Relaxed surfaces of NiRhGe2 (Pmn21)

Miller indices refer to the conventional cell with roughly a = 3.3 Å, b = 5.5 Å, c = 6.1 Å. A slab's termination, or an adsorbate's site, needn't be the most stable one. Unless it was free, the lattice is the bulk crystal's, which may come from another functional.

A (101) slab (12 Ge, 6 Ni and 6 Rh atoms), relaxed in RPBE with the first 12 atoms held:
24
Lattice="5.5275 0 0 0 7.1272 0 0 0 22.4749" pbc="T T F"
Ge 3.147 1.38 6.113
Ge 2.38 4.944 6.113
Ni 1.357 2.852 6.891
Ni 4.171 6.416 6.891
Rh 4.061 3.464 7.071
Rh 1.467 7.027 7.071
Ge 5.242 1.385 7.894
Ge 0.286 4.949 7.894
Ge 2.407 3.23 8.976
Ge 3.12 6.794 8.976
Ni 1.371 1.157 9.82
Ni 4.156 4.721 9.82
Rh 4.128 1.723 10.087
Rh 1.399 5.287 10.087
Ge 0.297 3.235 10.962
Ge 5.231 6.798 10.962
Ge 2.439 1.495 12.061
Ge 3.089 5.058 12.061
Ni 4.194 2.985 12.823
Ni 1.333 6.548 12.823
Rh 4.14 0.036 13.12
Rh 1.388 3.6 13.12
Ge 0.398 1.482 13.833
Ge 5.129 5.045 13.833

A (101) slab (12 Ge, 6 Ni and 6 Rh atoms), relaxed in RPBE with the first 12 atoms held:
24
Lattice="5.5275 0 0 0 7.1272 0 0 0 22.4749" pbc="T T F"
Ge 0.401 1.484 6.107
Ge 5.127 5.047 6.107
Rh 4.138 0.039 6.82
Rh 1.39 3.602 6.82
Ni 4.194 2.986 7.114
Ni 1.333 6.55 7.114
Ge 2.436 1.492 7.89
Ge 3.091 5.056 7.89
Ge 0.309 3.24 8.976
Ge 5.218 6.804 8.976
Rh 4.121 1.746 9.822
Rh 1.407 5.31 9.822
Ni 1.353 1.191 10.095
Ni 4.174 4.755 10.095
Ge 2.449 3.26 10.918
Ge 3.078 6.823 10.918
Ge 5.237 1.375 12.069
Ge 0.291 4.938 12.069
Rh 4.057 3.461 12.854
Rh 1.47 7.024 12.854
Ni 1.367 2.85 13.006
Ni 4.161 6.414 13.006
Ge 3.142 1.379 13.818
Ge 2.386 4.942 13.818

A (101) slab with C added as an adsorbate (1 C, 24 Ge, 12 Ni and 12 Rh atoms), relaxed in RPBE with the first 24 atoms held:
49
Lattice="5.5275 7.1272 0 -5.5275 7.1272 0 0 0 22.4749" pbc="T T F"
Ge -3.147 4.944 6.113
Ge 2.38 4.944 6.113
Ge -2.38 8.508 6.113
Ge 3.147 8.508 6.113
Ni 1.357 2.852 6.891
Ni -1.357 6.416 6.891
Ni 4.171 6.416 6.891
Ni 1.357 9.979 6.891
Rh -1.467 3.464 7.071
Rh -4.061 7.027 7.071
Rh 1.467 7.027 7.071
Rh -1.467 10.591 7.071
Ge -0.286 1.385 7.894
Ge 0.286 4.949 7.894
Ge -0.286 8.513 7.894
Ge 0.286 12.076 7.894
Ge 2.407 3.23 8.976
Ge -2.407 6.794 8.976
Ge 3.12 6.794 8.976
Ge 2.407 10.357 8.976
Ni -1.371 4.721 9.82
Ni -4.156 8.284 9.82
Ni 1.371 8.284 9.82
Ni -1.371 11.848 9.82
Rh 1.414 5.278 10.1
Rh -1.403 8.856 10.085
Rh 4.135 8.873 10.077
Rh 1.395 12.445 10.087
Ge 0.297 3.232 10.959
Ge -0.307 6.783 10.96
Ge 5.206 6.803 11.009
Ge 0.291 10.385 10.952
Ge 2.447 8.598 11.954
Ge -2.512 5.015 12.117
Ge 3.152 4.982 12.054
Ge -3.071 8.52 12.075
Ni 1.424 6.441 12.734
Ni -1.373 2.991 12.845
Ni -4.239 6.469 12.851
Ni -1.357 10.049 12.9
Rh 1.378 3.542 13.107
Rh 4.076 7.148 13.223
Rh -1.11 7.393 13.212
Rh 1.246 10.502 13.232
C -0.045 8.966 13.638
Ge 0.366 1.468 13.847
Ge -0.355 5.107 13.769
Ge -0.412 12.184 14.023
Ge 1.656 8.041 14.539

A (101) slab with C added as an adsorbate (1 C, 24 Ge, 12 Ni and 12 Rh atoms), relaxed in RPBE with the first 24 atoms held:
49
Lattice="5.5275 7.1272 0 -5.5275 7.1272 0 0 0 22.4749" pbc="T T F"
Ge 0.401 1.484 6.107
Ge -0.401 5.047 6.107
Ge 0.401 8.611 6.107
Ge -0.401 12.174 6.107
Rh 1.39 3.602 6.82
Rh -1.39 7.166 6.82
Rh 4.138 7.166 6.82
Rh 1.39 10.729 6.82
Ni -1.333 2.986 7.114
Ni -4.194 6.55 7.114
Ni 1.333 6.55 7.114
Ni -1.333 10.114 7.114
Ge -2.436 5.056 7.89
Ge 3.091 5.056 7.89
Ge -3.091 8.62 7.89
Ge 2.436 8.62 7.89
Ge 0.309 3.24 8.976
Ge -0.309 6.804 8.976
Ge 5.218 6.804 8.976
Ge 0.309 10.367 8.976
Rh 1.407 5.31 9.822
Rh -1.407 8.873 9.822
Rh 4.121 8.873 9.822
Rh 1.407 12.437 9.822
Ni -1.354 4.774 10.125
Ni -4.167 8.317 10.102
Ni 1.357 8.324 10.097
Ni -1.341 11.907 10.134
Ge 2.47 3.268 10.913
Ge 2.436 10.393 10.933
Ge -2.47 6.817 10.958
Ge 3.049 6.823 10.969
Ge -0.25 8.524 11.987
Ge -0.296 1.361 12.059
Ge 0.352 4.927 12.059
Ge 0.301 12.111 12.134
Rh -1.469 3.471 12.826
Ni 1.374 2.852 13.041
Ni -1.269 6.367 12.992
Ni 4.167 6.415 13.045
Rh 1.465 7.047 12.971
Rh -3.883 7.291 12.989
Rh -1.511 10.499 12.96
Ni 1.341 10.035 13.059
C -2.822 8.823 13.592
Ge 3.158 8.564 13.84
Ge -3.086 5.044 13.856
Ge 2.403 4.973 13.909
Ge -1.169 8.269 14.581

A (101) slab with C added as an adsorbate (1 C, 24 Ge, 12 Ni and 12 Rh atoms), relaxed in RPBE with the first 24 atoms held:
49
Lattice="5.5275 7.1272 0 -5.5275 7.1272 0 0 0 22.4749" pbc="T T F"
Ge -3.147 4.944 6.113
Ge 2.38 4.944 6.113
Ge -2.38 8.508 6.113
Ge 3.147 8.508 6.113
Ni 1.357 2.852 6.891
Ni -1.357 6.416 6.891
Ni 4.171 6.416 6.891
Ni 1.357 9.979 6.891
Rh -1.467 3.464 7.071
Rh -4.061 7.027 7.071
Rh 1.467 7.027 7.071
Rh -1.467 10.591 7.071
Ge -0.286 1.385 7.894
Ge 0.286 4.949 7.894
Ge -0.286 8.513 7.894
Ge 0.286 12.076 7.894
Ge 2.407 3.23 8.976
Ge -2.407 6.794 8.976
Ge 3.12 6.794 8.976
Ge 2.407 10.357 8.976
Ni -1.371 4.721 9.82
Ni -4.156 8.284 9.82
Ni 1.371 8.284 9.82
Ni -1.371 11.848 9.82
Rh 1.41 5.276 10.102
Rh -1.398 8.852 10.091
Rh 4.134 8.856 10.078
Rh 1.391 12.422 10.099
Ge 0.301 3.232 10.975
Ge -0.286 6.799 10.97
Ge 5.188 6.791 11.028
Ge 0.241 10.399 11.003
Ge 3.141 4.904 12.028
Ge 2.423 8.777 11.974
Ge -2.429 5.1 12.067
Ge -3.05 8.553 12.081
Ni -1.313 3.004 12.832
Ni 1.399 6.364 12.794
Ni -4.258 6.521 12.805
Ni -1.308 10.047 12.902
Rh 1.374 10.791 13.117
Rh 1.375 3.529 13.154
Rh -1.293 7.157 13.162
Rh 3.984 7.137 13.314
Ge 0.373 1.415 13.836
C 2.16 7.694 13.841
Ge -0.394 5.018 13.919
Ge -0.423 12.157 13.986
Ge 0.439 8.648 14.119

A (101) slab (24 Ge, 12 Ni and 12 Rh atoms), relaxed in RPBE with the first 24 atoms held:
48
Lattice="5.5275 7.1272 0 -5.5275 7.1272 0 0 0 22.4749" pbc="T T F"
Ge -3.147 4.944 6.113
Ge 2.38 4.944 6.113
Ge -2.38 8.508 6.113
Ge 3.147 8.508 6.113
Ni 1.357 2.852 6.891
Ni -1.357 6.416 6.891
Ni 4.171 6.416 6.891
Ni 1.357 9.979 6.891
Rh -1.467 3.464 7.071
Rh -4.061 7.027 7.071
Rh 1.467 7.027 7.071
Rh -1.467 10.591 7.071
Ge -0.286 1.385 7.894
Ge 0.286 4.949 7.894
Ge -0.286 8.513 7.894
Ge 0.286 12.076 7.894
Ge 2.407 3.23 8.976
Ge -2.407 6.794 8.976
Ge 3.12 6.794 8.976
Ge 2.407 10.357 8.976
Ni -1.371 4.721 9.82
Ni -4.156 8.284 9.82
Ni 1.371 8.284 9.82
Ni -1.371 11.848 9.82
Rh 1.4 5.285 10.087
Rh -1.399 8.85 10.088
Rh 4.129 8.851 10.085
Rh 1.399 12.414 10.086
Ge 0.296 3.232 10.964
Ge -0.294 6.795 10.962
Ge 5.234 6.798 10.965
Ge 0.296 10.36 10.964
Ge -2.434 5.043 12.063
Ge 3.094 5.044 12.064
Ge -3.087 8.608 12.063
Ge 2.444 8.605 12.065
Ni -1.329 2.969 12.827
Ni -4.189 6.532 12.824
Ni 1.336 6.532 12.822
Ni -1.331 10.097 12.824
Rh 1.39 3.589 13.117
Rh -1.383 7.151 13.118
Rh 4.148 7.15 13.122
Rh 1.389 10.714 13.118
Ge 0.403 1.471 13.846
Ge -0.393 5.034 13.844
Ge 0.399 8.598 13.837
Ge -0.392 12.16 13.845

A (101) slab with CH3 added as an adsorbate (1 C, 24 Ge, 3 H, 12 Ni and 12 Rh atoms), relaxed in RPBE with the first 24 atoms held:
52
Lattice="5.5275 7.1272 0 -5.5275 7.1272 0 0 0 22.4749" pbc="T T F"
Ge 0.401 1.484 6.107
Ge -0.401 5.047 6.107
Ge 0.401 8.611 6.107
Ge -0.401 12.174 6.107
Rh 1.39 3.602 6.82
Rh -1.39 7.166 6.82
Rh 4.138 7.166 6.82
Rh 1.39 10.729 6.82
Ni -1.333 2.986 7.114
Ni -4.194 6.55 7.114
Ni 1.333 6.55 7.114
Ni -1.333 10.114 7.114
Ge -2.436 5.056 7.89
Ge 3.091 5.056 7.89
Ge -3.091 8.62 7.89
Ge 2.436 8.62 7.89
Ge 0.309 3.24 8.976
Ge -0.309 6.804 8.976
Ge 5.218 6.804 8.976
Ge 0.309 10.367 8.976
Rh 1.407 5.31 9.822
Rh -1.407 8.873 9.822
Rh 4.121 8.873 9.822
Rh 1.407 12.437 9.822
Ni -1.347 4.764 10.108
Ni -4.176 8.322 10.099
Ni 1.35 8.325 10.09
Ni -1.346 11.889 10.084
Ge 2.459 3.266 10.902
Ge -2.453 6.824 10.917
Ge 3.069 6.826 10.914
Ge 2.452 10.391 10.907
Ge -0.308 1.333 12.069
Ge 0.332 4.924 12.111
Ge -0.293 8.498 12.069
Ge 0.275 12.053 12.071
Rh -1.461 3.44 12.84
Rh 1.476 7.027 12.833
Ni 1.355 2.819 12.949
Rh -4.058 6.999 12.86
Rh -1.493 10.579 12.851
Ni -1.362 6.401 12.998
Ni 4.141 6.392 13.013
Ni 1.371 9.967 12.991
Ge -3.131 4.919 13.794
Ge -2.397 8.509 13.792
Ge 3.139 8.479 13.818
Ge 2.389 4.93 13.948
C 1.959 4.84 15.907
H 1.001 5.337 16.099
H 1.918 3.796 16.24
H 2.76 5.368 16.445

A (101) slab with CH3 added as an adsorbate (1 C, 24 Ge, 3 H, 12 Ni and 12 Rh atoms), relaxed in RPBE with the first 24 atoms held:
52
Lattice="5.5275 7.1272 0 -5.5275 7.1272 0 0 0 22.4749" pbc="T T F"
Ge -3.147 4.944 6.113
Ge 2.38 4.944 6.113
Ge -2.38 8.508 6.113
Ge 3.147 8.508 6.113
Ni 1.357 2.852 6.891
Ni -1.357 6.416 6.891
Ni 4.171 6.416 6.891
Ni 1.357 9.979 6.891
Rh -1.467 3.464 7.071
Rh -4.061 7.027 7.071
Rh 1.467 7.027 7.071
Rh -1.467 10.591 7.071
Ge -0.286 1.385 7.894
Ge 0.286 4.949 7.894
Ge -0.286 8.513 7.894
Ge 0.286 12.076 7.894
Ge 2.407 3.23 8.976
Ge -2.407 6.794 8.976
Ge 3.12 6.794 8.976
Ge 2.407 10.357 8.976
Ni -1.371 4.721 9.82
Ni -4.156 8.284 9.82
Ni 1.371 8.284 9.82
Ni -1.371 11.848 9.82
Rh 1.404 5.282 10.091
Rh -1.409 8.841 10.084
Rh 4.128 8.843 10.092
Rh 1.407 12.411 10.074
Ge 5.248 6.791 10.947
Ge 0.282 10.363 10.941
Ge 0.291 3.234 10.955
Ge -0.293 6.794 10.96
Ge -2.448 5.078 12.077
Ge 3.121 5.059 12.104
Ge -3.097 8.605 12.068
Ge 2.424 8.647 12.071
Ni -1.339 3.005 12.812
Ni 1.341 6.555 12.816
Ni -1.341 10.109 12.79
Ni -4.219 6.542 12.866
Rh 4.143 7.179 13.045
Rh 1.385 3.602 13.102
Rh -1.38 7.17 13.116
Rh 1.36 10.757 13.075
Ge 0.385 1.481 13.821
Ge -0.385 5.058 13.832
Ge 0.388 8.648 13.814
Ge -0.402 12.182 13.997
C -0.898 12.119 15.943
H 3.609 5.367 16.083
H -0.825 11.086 16.304
H -0.193 12.758 16.491
